Relaxed structures: Pnma NdScO3(001) on P-4m2 AlInP2(112) [zincblende (110)]

1 cell of NdScO3(001) on 1 of AlInP2(112), with [100] along [1-10]; the film is strained by +0.2% and −2.4% in the plane and +0.9% along its normal. The learned potential PET-MAD placed the film on the substrate, for up to three pairs of terminations. DFT then relaxed up to 6 Å on each side of the interface, with the rest of the substrate held and the rest of the film rigid, and the same atoms of each slab alone.

The interface (9 Al, 9 In, 14 Nd, 42 O, 18 P and 14 Sc atoms), relaxed in r2SCAN+rVV10:
106
Lattice="5.6563 0 0 0 8.0216 0 0 0 50.4" pbc="T T F"
P 4.181 5.844 6.759
P 3.98 2.04 6.921
In 5.264 7.989 7.438
Al 5.234 3.911 7.484
In 2.826 5.938 8.934
Al 2.815 1.945 8.982
P 1.394 3.85 8.96
P 1.422 0.022 9.152
P 4.225 1.855 10.935
In 5.631 3.963 11.077
P 4.2 6.053 11.105
Al 5.641 7.956 11.069
In 2.828 1.949 13.049
Al 2.828 5.96 13.049
P 1.414 7.875 12.959
P 1.414 4.045 13.139
P 4.242 5.881 14.965
P 4.242 2.051 15.145
Al 0 3.966 15.055
In 0 7.977 15.055
P 1.414 3.887 16.97
Al 2.828 1.972 17.06
In 2.828 5.983 17.06
P 1.414 0.057 17.15
P 4.218 1.873 18.998
In 5.647 3.958 19.064
Al 5.655 7.994 19.053
P 4.253 6.071 19.16
P 1.444 7.891 20.952
In 2.824 1.997 21.126
Al 2.83 5.965 21.072
P 1.41 4.087 21.155
In 5.485 7.888 22.853
Al 5.616 4.071 23.031
P 3.979 5.841 23.123
P 4.286 2.102 23.186
O 0.713 4.173 24.645
O 0.709 7.739 24.806
O 2.265 1.94 25.742
Sc 2.494 3.937 25.72
Nd 5.604 1.934 25.774
Nd 5.218 5.96 25.849
Sc 2.468 7.957 25.79
O 2.751 5.945 26.283
O 4.286 0.259 26.782
O 4.272 3.621 26.77
O 1.439 3.725 27.48
O 1.475 0.163 27.554
O 5.511 5.951 28.109
Nd 2.755 1.963 28.402
Sc 5.325 3.95 28.58
Nd 2.234 5.95 28.6
Sc 5.322 7.952 28.593
O 5.118 1.942 29.055
O 3.617 4.358 29.649
O 3.633 7.513 29.67
O 0.772 4.292 30.28
O 0.774 7.599 30.276
O 2.31 1.936 30.798
Nd 5.075 5.947 31.315
Nd 5.619 1.937 31.401
Sc 2.519 3.939 31.356
Sc 2.519 7.953 31.357
O 2.728 5.946 31.915
O 4.267 0.279 32.433
O 4.264 3.59 32.438
O 1.438 0.282 33.09
O 1.435 3.587 33.088
O 5.557 5.946 33.611
Nd 2.792 1.936 34.125
Sc 5.348 3.94 34.17
Nd 2.248 5.947 34.211
Sc 5.348 7.952 34.168
O 5.139 1.935 34.727
O 3.601 4.291 35.246
O 3.599 7.602 35.247
O 0.772 4.292 35.903
O 0.774 7.599 35.9
O 2.31 1.936 36.422
Nd 5.075 5.947 36.938
Nd 5.619 1.937 37.024
Sc 2.519 3.939 36.98
Sc 2.519 7.953 36.981
O 2.728 5.946 37.538
O 4.267 0.279 38.057
O 4.264 3.59 38.061
O 1.418 0.361 38.696
O 1.416 3.51 38.695
O 5.548 5.948 39.283
Sc 5.373 3.951 39.818
Sc 5.373 7.944 39.817
Nd 2.7 1.94 39.882
Nd 2.302 5.947 39.861
O 5.128 1.937 40.362
O 3.625 4.273 40.916
O 3.629 7.614 40.919
O 0.926 4.269 41.487
O 0.93 7.623 41.484
O 2.351 1.939 42.527
Nd 5.489 1.942 42.685
Sc 2.743 4.03 42.672
Sc 2.743 7.869 42.67
Nd 5.516 5.953 42.876
O 2.25 5.95 43.28
O 4.548 0.016 43.562
O 4.545 3.86 43.563

The strained slab of Pnma NdScO3(001) alone (14 Nd, 42 O and 14 Sc atoms), relaxed in r2SCAN+rVV10:
70
Lattice="5.6563 0 0 0 8.0216 0 0 0 32" pbc="T T F"
O 0.45 4.025 6.717
O 0.451 7.849 6.716
O 2.787 1.926 6.905
Nd 5.097 1.926 7.324
Sc 2.261 0.016 7.569
Sc 2.261 3.835 7.57
Nd 5.136 5.937 7.567
O 2.702 5.937 7.776
O 4.088 0.297 8.74
O 4.088 3.554 8.741
O 1.418 0.298 9.327
O 1.417 3.553 9.328
O 5.589 5.936 9.792
Nd 2.775 1.925 10.334
Nd 2.291 5.937 10.345
Sc 5.318 3.912 10.386
Sc 5.318 7.961 10.386
O 5.102 1.926 10.964
O 3.623 4.407 11.485
O 3.623 7.467 11.485
O 0.766 4.282 12.112
O 0.768 7.59 12.108
O 2.304 1.926 12.631
Nd 5.069 5.937 13.147
Nd 5.613 1.927 13.233
Sc 2.513 3.929 13.188
Sc 2.513 7.943 13.189
O 2.721 5.936 13.747
O 4.261 0.269 14.265
O 4.258 3.579 14.27
O 1.432 0.272 14.922
O 1.428 3.576 14.92
O 5.551 5.936 15.443
Nd 2.786 1.926 15.957
Sc 5.342 3.93 16.002
Nd 2.242 5.937 16.043
Sc 5.341 7.942 16
O 5.133 1.925 16.559
O 3.595 4.281 17.078
O 3.593 7.592 17.079
O 0.766 4.282 17.735
O 0.768 7.59 17.732
O 2.304 1.926 18.254
Sc 2.513 3.929 18.812
Nd 5.069 5.937 18.77
Sc 2.513 7.943 18.813
Nd 5.613 1.927 18.856
O 2.721 5.936 19.37
O 4.261 0.269 19.889
O 4.258 3.579 19.893
O 1.412 0.351 20.528
O 1.409 3.5 20.527
O 5.542 5.938 21.116
Sc 5.367 3.941 21.65
Sc 5.367 7.934 21.649
Nd 2.694 1.93 21.715
Nd 2.296 5.937 21.694
O 5.122 1.927 22.194
O 3.619 4.263 22.748
O 3.623 7.604 22.751
O 0.919 4.259 23.319
O 0.923 7.613 23.316
O 2.344 1.929 24.36
Nd 5.483 1.933 24.517
Sc 2.737 4.02 24.504
Sc 2.737 7.859 24.502
Nd 5.51 5.943 24.708
O 2.244 5.94 25.113
O 4.541 0.006 25.394
O 4.539 3.849 25.395
